Relaxed point defects in TaHf2N3O2 (Cmcm)

Each is one defect in a periodic cell, named by the atoms that it adds and removes. Nearby atoms may have rearranged, and its site needn't be the most stable one. Unless it was free, the lattice is the bulk crystal's, which may come from another functional.

Hf in place of one N atom (Hf21N29O20Ta10, charge -3), loosely relaxed in r2SCAN:
80
Lattice="0 0 -10.2725 0 10.3469 0 10.1368 5.1735 0" pbc="T T T"
Hf 10.135 14.137 -9.71
Hf 6.108 3.598 -9.566
Hf 4.037 8.774 -9.56
N 4.076 3.096 -9.466
Hf 2.032 3.587 -9.545
N 1.976 8.273 -9.535
N 6.066 8.261 -9.475
Hf 8.118 8.754 -9.54
N 8.162 13.443 -9.537
O 0.004 0.542 -9.159
O 6.046 5.587 -9.077
O 4.092 10.761 -9.077
O 1.713 5.595 -9.021
O 8.436 10.772 -9.013
Ta 0.001 2.213 -7.972
N 2.119 2.309 -7.686
Ta 6.11 7.144 -7.737
Ta 1.792 7.33 -7.724
N 8.016 7.487 -7.677
N 3.973 7.724 -7.714
Ta 4.023 12.322 -7.73
Ta 8.332 12.496 -7.719
N 6.186 12.893 -7.72
N 10.128 13.49 -7.726
Hf 0.017 5.08 -7.532
O 1.838 5.596 -6.378
O 8.322 10.767 -6.384
O 0.001 0.574 -6.31
O 6.019 5.578 -6.344
O 4.128 10.756 -6.345
N 4.102 3.069 -5.963
N 6.036 8.232 -5.956
N 10.134 8.483 -6.011
Hf 6.113 3.606 -5.868
N 1.971 8.28 -5.9
Hf 4.024 8.779 -5.874
N 8.161 13.443 -5.897
Hf 2.08 3.588 -5.838
Hf 8.057 8.759 -5.836
Hf 10.135 14.174 -5.757
Hf 0.002 1.58 -4.579
Hf 6.055 6.629 -4.483
Hf 2.015 6.656 -4.457
Hf 4.082 11.8 -4.481
Hf 8.125 11.827 -4.451
N 2.044 2.034 -4.306
N 0 7.212 -4.292
N 4.036 7.182 -4.322
N 8.092 7.209 -4.307
N 6.098 12.351 -4.32
O 2.109 4.675 -3.931
O 6.101 4.656 -3.904
O 4.031 9.835 -3.901
O 8.018 9.849 -3.932
O 10.128 15.116 -3.869
N 4.087 2.588 -2.57
N 0 2.737 -2.583
Ta 2.01 3.127 -2.569
Ta 6.063 3.112 -2.575
N 2.025 7.758 -2.575
N 6.05 7.765 -2.572
Ta 4.055 8.287 -2.574
Ta 8.106 8.299 -2.566
N 8.108 12.925 -2.573
Ta 10.129 13.476 -2.6
O 0.002 9.896 -1.31
O 2.022 4.67 -1.214
O 6.108 4.663 -1.246
O 4.028 9.838 -1.244
O 8.118 9.842 -1.214
N -0.001 7.217 -0.885
N 2.03 2.042 -0.839
N 4.035 7.171 -0.823
N 8.106 7.209 -0.845
N 6.098 12.344 -0.816
Hf 0.002 1.512 -0.721
Hf 1.998 6.641 -0.687
Hf 6.069 6.64 -0.686
Hf 4.07 11.812 -0.682
Hf 8.143 11.811 -0.69

Hf in place of one N atom (Hf21N29O20Ta10, charge +2, atomic moments summing to 0.8 μB), loosely relaxed in r2SCAN:
80
Lattice="0 0 -10.2725 0 10.3469 0 10.1368 5.1735 0" pbc="T T T"
Hf 2.004 3.617 -9.61
Hf 6.041 3.665 -9.628
Hf 4.099 8.838 -9.628
Hf 8.136 8.783 -9.61
Hf 10.131 14.005 -9.625
N 4.012 3.126 -9.474
N 2.04 8.297 -9.472
N 6.128 8.305 -9.475
N 8.095 13.459 -9.471
O 0 0.42 -9.067
O 6.071 5.634 -9.074
O 4.076 10.806 -9.073
O 1.719 5.604 -8.989
O 8.44 10.772 -8.988
Ta 0.008 2.078 -7.819
N 2.03 2.483 -7.745
Ta 6.121 7.173 -7.728
Ta 2.092 7.319 -7.738
N 0.001 7.544 -7.692
N 4.099 7.694 -7.735
N 8.121 7.659 -7.748
Ta 4.018 12.341 -7.728
Ta 8.044 12.481 -7.727
N 6.046 12.891 -7.732
Hf 10.135 10.385 -7.51
O 1.807 5.613 -6.397
O 6.07 5.624 -6.371
O 10.135 5.703 -6.351
O 4.075 10.797 -6.371
O 8.307 10.78 -6.402
N 0 3.387 -6.077
N 4.056 3.079 -5.976
N 2.038 8.31 -5.988
N 6.083 8.253 -5.981
N 8.101 13.475 -5.981
Hf 2.074 3.624 -5.762
Hf 6.055 3.664 -5.816
Hf 4.081 8.834 -5.816
Hf 8.066 8.791 -5.759
Hf 10.135 14.048 -5.823
Hf 0.002 1.474 -4.497
Hf 6.08 6.635 -4.473
Hf 4.061 11.81 -4.471
Hf 2.034 6.676 -4.448
N 0.001 7.243 -4.354
Hf 8.105 11.848 -4.443
N 2.012 2.051 -4.329
N 4.058 7.21 -4.329
N 8.124 7.221 -4.326
N 6.079 12.381 -4.326
O 2.082 4.702 -3.917
O 6.073 4.673 -3.918
O 4.061 9.845 -3.92
O 8.059 9.871 -3.917
O 10.135 15.052 -3.914
N 0 2.623 -2.578
N 4.041 2.602 -2.577
Ta 1.992 3.138 -2.565
Ta 6.037 3.119 -2.574
N 2.026 7.746 -2.577
N 6.095 7.776 -2.575
Ta 4.08 8.293 -2.575
Ta 8.122 8.309 -2.563
N 8.112 12.918 -2.576
Ta 10.128 13.457 -2.585
O 6.084 4.681 -1.251
O 4.048 9.853 -1.25
O 2.001 4.684 -1.206
O 0.003 9.809 -1.237
O 8.127 9.855 -1.205
N 1.989 2.048 -0.822
N 0.001 7.204 -0.846
N 4.065 7.205 -0.825
N 8.15 7.218 -0.82
N 6.073 12.378 -0.827
Hf 0.005 1.408 -0.705
Hf 6.099 6.649 -0.692
Hf 2.02 6.659 -0.705
Hf 4.041 11.825 -0.694
Hf 8.121 11.83 -0.705

Hf in place of one N atom (Hf21N29O20Ta10, charge +4, atomic moments summing to 0.7 μB), loosely relaxed in r2SCAN:
80
Lattice="0 0 -10.2725 0 10.3469 0 10.1368 5.1735 0" pbc="T T T"
Hf 2.113 3.663 -9.679
Hf 8.032 8.838 -9.677
Hf 6.099 3.704 -9.622
Hf 0.001 8.945 -9.648
Hf 4.045 8.873 -9.621
N 4.096 3.138 -9.446
N 0 3.329 -9.385
N 1.979 8.305 -9.399
N 6.046 8.309 -9.446
N 8.16 13.478 -9.403
O 0.009 0.572 -9.08
O 6.108 5.667 -9.053
O 4.042 10.841 -9.054
O 1.661 5.623 -8.969
O 8.464 10.796 -8.976
Ta 0.022 2.052 -7.707
N 2.037 2.615 -7.706
Hf 0.003 5.032 -7.707
Ta 6.129 7.206 -7.706
Ta 2.145 7.281 -7.706
N 4.059 7.674 -7.707
N 8.111 7.798 -7.706
Ta 4.039 12.377 -7.706
Ta 8.015 12.451 -7.707
N 6.09 12.848 -7.706
O 1.662 5.624 -6.446
O 6.107 5.666 -6.361
O 4.041 10.841 -6.36
O 8.464 10.796 -6.437
O 0.005 0.572 -6.333
N 4.096 3.138 -5.967
N 0.001 3.329 -6.028
N 1.979 8.305 -6.015
N 6.045 8.31 -5.968
N 8.161 13.478 -6.009
Hf 6.099 3.703 -5.791
Hf 0 8.946 -5.765
Hf 4.045 8.873 -5.792
Hf 2.113 3.663 -5.734
Hf 8.031 8.838 -5.736
Hf 0 1.575 -4.451
Hf 6.051 6.679 -4.459
Hf 4.091 11.853 -4.458
Hf 1.995 6.72 -4.42
Hf 8.145 11.891 -4.424
N 2.034 2.107 -4.318
N 0.001 7.333 -4.311
N 4.026 7.252 -4.328
N 8.104 7.276 -4.313
N 6.113 12.424 -4.325
O 6.091 4.715 -3.913
O 2.099 4.755 -3.922
O 4.041 9.887 -3.912
O 8.034 9.927 -3.92
O 10.134 15.132 -3.913
N 4.071 2.636 -2.571
N 0.003 2.717 -2.571
Ta 2.039 3.193 -2.57
Ta 6.059 3.167 -2.571
N 2.012 7.806 -2.57
N 6.064 7.813 -2.571
Ta 4.06 8.343 -2.571
Ta 8.074 8.365 -2.571
N 8.126 12.983 -2.571
Ta 10.123 13.568 -2.571
O 6.091 4.714 -1.229
O 2.102 4.755 -1.22
O 4.042 9.887 -1.229
O 8.037 9.927 -1.221
O 10.132 15.132 -1.227
N 2.034 2.107 -0.824
N 0.001 7.334 -0.829
N 4.026 7.253 -0.813
N 8.104 7.277 -0.828
N 6.113 12.425 -0.816
Hf 0 1.574 -0.691
Hf 1.996 6.72 -0.721
Hf 6.052 6.679 -0.682
Hf 4.091 11.853 -0.683
Hf 8.145 11.891 -0.717

Hf in place of one N atom (Hf21N29O20Ta10, charge +6, atomic moments summing to 0.5 μB), loosely relaxed in r2SCAN:
80
Lattice="0 0 -10.2725 0 10.3469 0 10.1368 5.1735 0" pbc="T T T"
Hf 2.121 3.665 -9.671
Hf 8.021 8.839 -9.668
Hf 0.001 8.966 -9.731
Hf 6.086 3.712 -9.633
Hf 4.056 8.883 -9.632
N 4.096 3.144 -9.434
N 6.045 8.315 -9.435
N 0.003 3.371 -9.269
N 1.953 8.313 -9.334
N 8.187 13.485 -9.334
O 6.111 5.664 -9.06
O 10.133 5.742 -9.102
O 4.033 10.839 -9.061
O 1.641 5.631 -8.967
O 8.496 10.802 -8.97
Ta 0.006 1.974 -7.706
N 2.029 2.565 -7.706
Hf 0.005 5.034 -7.706
Ta 2.254 7.243 -7.707
Ta 6.164 7.177 -7.706
N 4.095 7.633 -7.707
N 8.114 7.746 -7.707
Ta 3.985 12.349 -7.706
Ta 7.897 12.412 -7.707
N 6.052 12.802 -7.707
O 1.641 5.63 -6.448
O 6.109 5.664 -6.354
O 4.031 10.838 -6.353
O 8.495 10.802 -6.445
O 10.132 5.742 -6.31
N 0.003 3.373 -6.146
N 1.953 8.312 -6.08
N 8.188 13.486 -6.079
N 4.097 3.144 -5.98
N 6.045 8.316 -5.979
Hf 6.086 3.711 -5.78
Hf 4.056 8.883 -5.782
Hf 2.122 3.665 -5.742
Hf 8.021 8.839 -5.745
Hf 0.001 8.966 -5.682
Hf 6.052 6.683 -4.46
Hf 4.092 11.856 -4.458
Hf 0.002 1.584 -4.415
Hf 2.002 6.71 -4.42
Hf 8.14 11.884 -4.422
N 2.029 2.123 -4.329
N 0.002 7.339 -4.311
N 4.02 7.261 -4.337
N 8.111 7.297 -4.326
N 6.121 12.434 -4.336
O 6.104 4.717 -3.913
O 2.102 4.758 -3.928
O 4.033 9.889 -3.913
O 8.036 9.932 -3.927
O 0.003 9.969 -3.892
N 4.072 2.637 -2.571
N 0.004 2.713 -2.57
Ta 2.061 3.206 -2.57
Ta 6.07 3.175 -2.57
N 2.011 7.794 -2.57
N 6.065 7.815 -2.57
Ta 4.053 8.35 -2.571
Ta 8.055 8.38 -2.571
N 8.128 12.972 -2.571
Ta 10.128 13.549 -2.571
O 6.104 4.716 -1.229
O 2.102 4.758 -1.214
O 4.032 9.889 -1.229
O 8.037 9.932 -1.214
O 0.004 9.969 -1.248
N 2.029 2.124 -0.812
N 0.002 7.339 -0.83
N 4.02 7.262 -0.803
N 8.112 7.297 -0.815
N 6.121 12.435 -0.805
Hf 0.002 1.585 -0.725
Hf 2.003 6.71 -0.72
Hf 6.052 6.683 -0.681
Hf 4.092 11.856 -0.683
Hf 8.14 11.883 -0.719

Ta in place of one O atom (Hf20N30O19Ta11, charge +1), loosely relaxed in r2SCAN:
80
Lattice="0 0 -10.2725 0 10.3469 0 10.1368 5.1735 0" pbc="T T T"
Hf 6.007 3.641 -9.61
Hf 2.042 3.686 -9.605
Hf 0.075 8.844 -9.633
Hf 4.055 8.862 -9.6
Hf 8.128 8.927 -9.572
N 4.023 3.087 -9.438
N 0.021 3.15 -9.43
N 2.052 8.3 -9.439
N 6.098 8.338 -9.445
N 8.111 13.849 -9.362
Ta 8.179 5.734 -9.151
O 5.855 5.618 -9.052
O 2.046 5.654 -9.051
O 4.07 10.817 -9.051
O 8.12 10.918 -9.082
N 8.117 7.456 -7.812
Ta 0.047 2.027 -7.715
N 2.06 2.509 -7.697
Ta 2.053 7.197 -7.703
Ta 6.053 7.21 -7.729
N 0.004 7.723 -7.716
N 4.028 7.748 -7.699
Ta 4.052 12.36 -7.704
Ta 8.132 12.434 -7.659
N 6.096 12.899 -7.716
O 0.125 0.462 -6.351
O 2.036 5.635 -6.368
O 6.104 5.631 -6.366
O 4.074 10.81 -6.358
O 8.117 10.814 -6.378
N 4.06 3.111 -5.955
N 2.032 8.276 -5.951
N 6.101 8.283 -5.966
N 10.108 8.292 -5.975
N 8.118 13.461 -5.949
Hf 2.039 3.665 -5.819
Hf 6.066 3.667 -5.813
Hf 0.032 8.844 -5.818
Hf 4.055 8.843 -5.811
Hf 8.104 8.847 -5.738
Hf 0.021 1.496 -4.479
Hf 2.03 6.662 -4.472
Hf 6.075 6.663 -4.479
Hf 4.068 11.834 -4.473
Hf 8.118 11.832 -4.453
N 2.037 2.061 -4.317
N 0.002 7.229 -4.315
N 4.054 7.225 -4.316
N 8.112 7.207 -4.281
N 6.094 12.392 -4.315
O 2.035 4.693 -3.917
O 6.086 4.692 -3.919
O 8.105 9.828 -3.893
O 4.048 9.87 -3.908
O 10.099 15.046 -3.909
N 0.008 2.611 -2.566
N 4.071 2.63 -2.576
Ta 2.072 3.154 -2.582
Ta 6.077 3.152 -2.581
N 2.015 7.775 -2.571
N 6.069 7.783 -2.563
Ta 0.025 8.328 -2.583
Ta 4.042 8.316 -2.578
N 8.118 12.959 -2.571
Ta 8.112 8.23 -2.519
O 6.048 4.704 -1.254
O 2.024 4.709 -1.232
O 8.129 9.822 -1.199
O 0.19 9.89 -1.244
O 4.057 9.876 -1.235
N 2.077 2.08 -0.825
N 4.016 7.253 -0.823
N 6.104 12.407 -0.812
N 10.113 12.441 -0.783
Hf 0.088 1.517 -0.746
Hf 2.034 6.671 -0.67
Hf 6.026 6.684 -0.705
Hf 4.068 11.833 -0.672
Hf 8.115 11.836 -0.728
N 8.122 7.037 -0.64

Ta in place of one O atom (Hf20N30O19Ta11, charge +3), loosely relaxed in r2SCAN:
80
Lattice="0 0 -10.2725 0 10.3469 0 10.1368 5.1735 0" pbc="T T T"
Hf 0.08 8.813 -9.664
Hf 6.002 3.622 -9.634
Hf 2.043 3.681 -9.608
Hf 4.05 8.867 -9.599
Hf 8.112 8.901 -9.55
N 4.035 3.082 -9.458
N 2.048 8.284 -9.454
N 0.025 3.102 -9.443
N 6.083 8.316 -9.448
N 8.119 13.97 -9.213
O 2.042 5.645 -9.052
O 4.064 10.816 -9.051
O 8.122 10.93 -9.122
O 5.982 5.619 -9.039
Ta 8.175 5.75 -8.971
Ta 0.108 2.081 -7.67
N 2.081 2.527 -7.693
Ta 2.036 7.186 -7.707
Ta 6.003 7.256 -7.682
N 8.115 7.562 -7.74
N 0.018 7.72 -7.723
N 4.016 7.756 -7.695
Ta 4.073 12.351 -7.702
Ta 8.129 12.458 -7.687
N 6.085 12.889 -7.723
O 0.067 0.472 -6.381
O 2.061 5.642 -6.36
O 6.112 5.65 -6.377
O 4.056 10.817 -6.353
O 8.12 10.827 -6.41
N 0.01 3.155 -5.952
N 8.119 13.473 -5.965
N 4.07 3.104 -5.946
N 2.027 8.272 -5.945
N 6.066 8.309 -5.948
Hf 8.107 8.841 -5.906
Hf 2.068 3.691 -5.798
Hf 6.062 3.678 -5.818
Hf 0.039 8.851 -5.825
Hf 4.033 8.862 -5.799
Hf 0.021 1.498 -4.481
Hf 2.029 6.664 -4.475
Hf 6.071 6.664 -4.484
Hf 4.074 11.837 -4.475
Hf 8.123 11.87 -4.521
N 8.111 7.239 -4.4
N 2.029 2.058 -4.28
N 0.007 7.233 -4.314
N 4.063 7.23 -4.28
N 6.094 12.4 -4.313
O 8.096 9.866 -3.95
O 2.046 4.696 -3.904
O 6.11 4.698 -3.923
O 4.043 9.874 -3.895
O 10.095 15.053 -3.919
Ta 8.094 8.355 -2.767
N 4.078 2.655 -2.562
Ta 2.129 3.149 -2.581
Ta 6.109 3.157 -2.596
N 2.011 7.809 -2.56
Ta 3.973 8.324 -2.58
N 8.122 12.953 -2.59
Ta 10.135 13.514 -2.597
N 6.173 7.745 -2.524
N 10.031 7.738 -2.529
O 1.999 4.693 -1.227
O 6.018 4.692 -1.244
O 8.129 9.739 -1.205
O 0.18 9.88 -1.237
O 4.073 9.865 -1.23
Hf 0.108 1.501 -0.757
N 2.073 2.05 -0.843
N 4.012 7.225 -0.838
Hf 8.114 11.717 -0.809
N 6.14 12.396 -0.813
N 10.085 12.427 -0.787
Hf 2.016 6.65 -0.669
Hf 5.964 6.661 -0.732
Hf 4.081 11.821 -0.673
N 8.111 6.809 -0.315

Ta in place of one O atom (Hf20N30O19Ta11, charge +5), loosely relaxed in r2SCAN:
80
Lattice="0 0 -10.2725 0 10.3469 0 10.1368 5.1735 0" pbc="T T T"
Hf 5.993 3.594 -9.654
Hf 0.099 8.807 -9.665
Hf 2.052 3.692 -9.626
Hf 4.042 8.882 -9.626
N 4.042 3.089 -9.453
Hf 8.11 8.889 -9.536
N 0.029 3.072 -9.408
N 2.052 8.283 -9.446
N 6.073 8.3 -9.398
N 8.133 14.061 -9.19
O 2.024 5.645 -9.053
O 4.074 10.821 -9.054
O 8.124 10.925 -9.129
O 6.092 5.616 -9.037
Ta 8.119 5.785 -9.009
N 8.124 7.353 -7.774
N 2.124 2.517 -7.692
Ta 1.97 7.171 -7.701
N 3.969 7.726 -7.686
Ta 4.125 12.339 -7.701
Ta 8.127 12.43 -7.661
N 6.109 12.887 -7.733
N 10.136 12.891 -7.731
Ta 0.255 2.065 -7.632
Ta 5.823 7.262 -7.63
O 0.132 0.47 -6.391
O 2.038 5.648 -6.354
O 5.985 5.661 -6.371
O 4.059 10.823 -6.352
O 8.122 10.818 -6.411
N 4.083 3.109 -5.959
N 0.017 3.164 -6.02
N 2.013 8.278 -5.951
N 6.071 8.344 -6.007
N 8.119 13.467 -5.96
Hf 8.111 8.83 -5.876
Hf 2.1 3.708 -5.778
Hf 6.069 3.685 -5.811
Hf 0.028 8.856 -5.813
Hf 3.992 8.889 -5.767
Hf 0.031 1.488 -4.47
Hf 2.02 6.672 -4.472
Hf 6.065 6.657 -4.472
Hf 4.08 11.85 -4.471
Hf 8.122 11.867 -4.511
N 8.115 7.244 -4.421
N 2.029 2.08 -4.294
N 0.005 7.243 -4.307
N 4.066 7.253 -4.287
N 6.095 12.414 -4.315
O 8.106 9.85 -3.963
O 2.068 4.707 -3.904
O 6.148 4.71 -3.918
O 4.024 9.887 -3.898
O 10.084 15.063 -3.914
Ta 8.103 8.343 -2.758
N 4.085 2.656 -2.564
Ta 2.14 3.162 -2.583
Ta 6.118 3.165 -2.597
N 2.005 7.824 -2.557
Ta 3.946 8.336 -2.582
N 8.12 12.944 -2.589
Ta 10.121 13.522 -2.593
N 6.18 7.74 -2.532
N 10.04 7.734 -2.541
O 1.997 4.697 -1.228
O 5.99 4.697 -1.23
O 8.13 9.702 -1.19
O 0.16 9.889 -1.21
O 4.08 9.868 -1.231
Hf 0.132 1.516 -0.766
N 2.086 2.062 -0.845
Hf 5.951 6.671 -0.766
N 4.008 7.235 -0.841
Hf 8.122 11.687 -0.82
N 6.155 12.399 -0.806
N 10.079 12.431 -0.782
Hf 2.009 6.652 -0.67
Hf 4.086 11.823 -0.682
N 8.113 6.814 -0.361

Ta in place of one O atom (Hf20N30O19Ta11, charge +7), loosely relaxed in r2SCAN:
80
Lattice="0 0 -10.2725 0 10.3469 0 10.1368 5.1735 0" pbc="T T T"
Hf 5.998 3.554 -9.663
Hf 0.088 8.63 -9.727
Hf 2.052 3.653 -9.626
Hf 4.032 8.882 -9.632
N 4.05 3.1 -9.465
N 2.044 8.249 -9.469
Hf 8.089 8.875 -9.508
N 0.029 2.904 -9.411
N 6.077 8.292 -9.399
O 8.14 10.92 -9.162
O 2.011 5.612 -9.054
O 4.039 10.824 -9.055
N 8.186 14.182 -9.109
O 6.082 5.626 -9.005
Ta 7.981 5.789 -8.916
N 6.129 12.881 -7.76
N 2.136 2.563 -7.661
Ta 1.973 7.146 -7.702
N 8.13 7.427 -7.716
N 3.95 7.745 -7.69
Ta 4.128 12.343 -7.694
N 10.13 12.849 -7.739
Ta 5.794 7.305 -7.595
Ta 8.128 12.39 -7.631
Ta 0.258 2.169 -7.511
O 0.074 0.461 -6.587
O 5.994 5.688 -6.377
O 4.049 10.84 -6.351
O 8.117 10.822 -6.417
O 2.066 5.66 -6.342
N 4.117 3.115 -5.963
N 0.036 3.246 -5.959
N 1.999 8.282 -5.967
N 6.041 8.388 -5.996
N 8.128 13.467 -5.965
Hf 8.072 8.839 -5.88
Hf 2.161 3.738 -5.751
Hf 6.087 3.703 -5.815
Hf 0.031 8.858 -5.847
Hf 3.961 8.915 -5.756
Hf 2.031 6.682 -4.468
Hf 6.051 6.659 -4.473
N 8.11 7.254 -4.451
Hf 4.102 11.852 -4.47
Hf 8.114 11.888 -4.506
Hf 0.037 1.522 -4.436
N 2.042 2.085 -4.294
N 0.008 7.269 -4.313
N 4.061 7.268 -4.287
N 6.106 12.435 -4.318
O 8.056 9.882 -3.966
O 2.122 4.73 -3.887
O 6.161 4.721 -3.919
O 4.015 9.899 -3.89
O 10.118 15.087 -3.933
Ta 8.063 8.372 -2.808
N 4.117 2.663 -2.557
Ta 2.205 3.171 -2.589
Ta 6.137 3.183 -2.598
N 10.016 7.751 -2.587
Ta 3.938 8.347 -2.58
N 8.134 12.939 -2.592
Ta 10.126 13.529 -2.64
N 6.183 7.742 -2.536
N 1.997 7.838 -2.549
O 1.992 4.663 -1.221
O 5.997 4.692 -1.214
O 8.14 9.623 -1.18
O 4.098 9.862 -1.23
O 0.116 9.896 -1.085
Hf 0.109 1.549 -0.87
N 2.084 2.037 -0.878
N 4.017 7.222 -0.85
Hf 8.11 11.603 -0.876
Hf 5.957 6.667 -0.785
N 6.18 12.386 -0.8
N 10.073 12.359 -0.812
Hf 2.044 6.605 -0.687
Hf 4.09 11.808 -0.685
N 8.125 6.732 -0.291

Ta in place of one O atom (Hf20N30O19Ta11, charge -1), loosely relaxed in r2SCAN:
80
Lattice="0 0 -10.2725 0 10.3469 0 10.1368 5.1735 0" pbc="T T T"
Hf 8.122 8.854 -9.683
Hf 6.012 3.645 -9.617
Hf 2.042 3.679 -9.607
Hf 0.075 8.848 -9.631
Hf 4.056 8.854 -9.599
N 0.038 3.145 -9.453
N 6.08 8.337 -9.473
N 4.03 3.09 -9.441
N 2.048 8.295 -9.441
N 8.113 13.875 -9.344
O 5.888 5.62 -9.054
Ta 8.169 5.752 -9.14
O 2.043 5.651 -9.048
O 4.068 10.816 -9.05
O 8.124 10.924 -9.04
N 8.119 7.491 -7.754
Ta 0.017 2.039 -7.729
N 2.071 2.521 -7.699
Ta 2.052 7.201 -7.699
Ta 6.092 7.223 -7.724
N 0.008 7.733 -7.715
N 4.021 7.755 -7.7
Ta 4.051 12.364 -7.701
Ta 8.129 12.426 -7.682
N 6.094 12.908 -7.72
O 0.119 0.466 -6.35
O 2.041 5.634 -6.369
O 6.076 5.639 -6.362
O 4.069 10.808 -6.361
O 8.12 10.833 -6.371
N 4.071 3.107 -5.951
N 6.084 8.296 -5.96
N 10.132 8.305 -5.972
N 2.022 8.274 -5.947
N 8.118 13.468 -5.939
Hf 2.041 3.659 -5.818
Hf 6.084 3.674 -5.81
Hf 4.052 8.833 -5.81
Hf 8.108 8.837 -5.787
Hf 0.012 8.85 -5.812
Hf 2.028 6.665 -4.463
Hf 6.116 6.683 -4.468
Hf 10.121 6.689 -4.479
Hf 4.067 11.838 -4.468
Hf 8.116 11.797 -4.448
N 2.042 2.062 -4.321
N 4.048 7.224 -4.32
N 8.116 7.188 -4.315
N 6.097 12.387 -4.313
N 10.133 12.394 -4.311
O 2.05 4.694 -3.914
O 6.093 4.693 -3.918
O 8.101 9.82 -3.931
O 4.036 9.87 -3.908
O 10.11 15.05 -3.906
N 0.027 2.629 -2.562
N 4.076 2.606 -2.576
Ta 2.051 3.141 -2.583
Ta 6.087 3.148 -2.582
N 2.008 7.752 -2.569
N 6.049 7.803 -2.566
Ta 0.001 8.326 -2.584
Ta 4.055 8.305 -2.58
N 8.119 13 -2.562
Ta 8.115 8.247 -2.399
O 5.983 4.693 -1.266
O 8.138 9.928 -1.273
O 2.029 4.707 -1.231
O 0.23 9.875 -1.246
O 4.049 9.874 -1.234
Hf 0.086 1.499 -0.753
N 2.086 2.072 -0.821
N 4.008 7.242 -0.817
N 6.106 12.407 -0.801
N 10.111 12.442 -0.775
Hf 2.027 6.672 -0.676
Hf 6.029 6.685 -0.721
Hf 4.07 11.832 -0.677
Hf 8.116 11.83 -0.68
N 8.128 6.911 -0.605

Ta in place of one O atom (Hf20N30O19Ta11, charge -3), loosely relaxed in r2SCAN:
80
Lattice="0 0 -10.2725 0 10.3469 0 10.1368 5.1735 0" pbc="T T T"
Hf 8.124 8.842 -9.698
Hf 6.021 3.644 -9.615
Hf 2.055 3.676 -9.611
Hf 0.069 8.928 -9.609
Hf 4.049 8.855 -9.591
N 0.038 3.159 -9.453
N 6.081 8.351 -9.475
N 4.041 3.086 -9.448
N 2.059 8.299 -9.427
N 8.109 13.84 -9.373
O 5.803 5.628 -9.068
O 2.035 5.654 -9.054
Ta 8.07 5.729 -9.12
O 4.08 10.816 -9.047
O 8.137 10.918 -9.019
Ta 0.026 1.982 -7.795
N 2.106 2.548 -7.71
Ta 2.056 7.209 -7.707
Ta 6.096 7.222 -7.749
N 8.116 7.429 -7.73
N 4.01 7.745 -7.69
N 0 7.751 -7.71
Ta 4.044 12.363 -7.697
Ta 8.137 12.428 -7.672
N 6.102 12.918 -7.711
O 2.027 5.631 -6.376
O 6.059 5.63 -6.353
O 4.071 10.804 -6.36
O 8.13 10.834 -6.363
O 0.162 0.443 -6.339
N 0.007 3.108 -5.998
N 6.098 8.303 -5.975
N 4.075 3.104 -5.945
N 2.024 8.274 -5.943
N 8.119 13.471 -5.925
Hf 2.025 3.652 -5.832
Hf 6.084 3.67 -5.805
Hf 0.02 8.846 -5.803
Hf 4.062 8.819 -5.809
Hf 8.13 8.813 -5.787
Hf 2.042 6.667 -4.462
Hf 6.121 6.683 -4.47
Hf 10.129 6.68 -4.498
Hf 4.064 11.842 -4.46
Hf 8.124 11.793 -4.437
N 2.044 2.051 -4.333
N 0.002 7.204 -4.304
N 4.059 7.223 -4.345
N 8.123 7.183 -4.335
N 6.102 12.378 -4.315
O 2.075 4.698 -3.929
O 6.089 4.689 -3.914
O 8.108 9.82 -3.935
O 4.045 9.871 -3.907
O 10.124 15.043 -3.91
N 4.077 2.589 -2.58
N 0.03 2.657 -2.59
Ta 2.001 3.138 -2.591
Ta 6.082 3.131 -2.576
N 2.033 7.757 -2.587
N 6.054 7.792 -2.578
Ta 4.054 8.308 -2.571
N 8.118 13.008 -2.561
Ta 10.127 13.487 -2.561
Ta 8.121 8.258 -2.353
O 5.971 4.693 -1.274
O 0.199 9.892 -1.266
O 8.134 9.969 -1.255
O 2.016 4.722 -1.238
O 4.054 9.873 -1.234
N 2.102 2.1 -0.823
N 4.006 7.251 -0.802
N 6.102 12.408 -0.808
N 10.128 12.462 -0.775
Hf 0.076 1.513 -0.747
Hf 2.01 6.689 -0.674
Hf 6.019 6.688 -0.736
Hf 4.064 11.842 -0.682
N 8.115 6.871 -0.566
Hf 8.133 11.887 -0.615
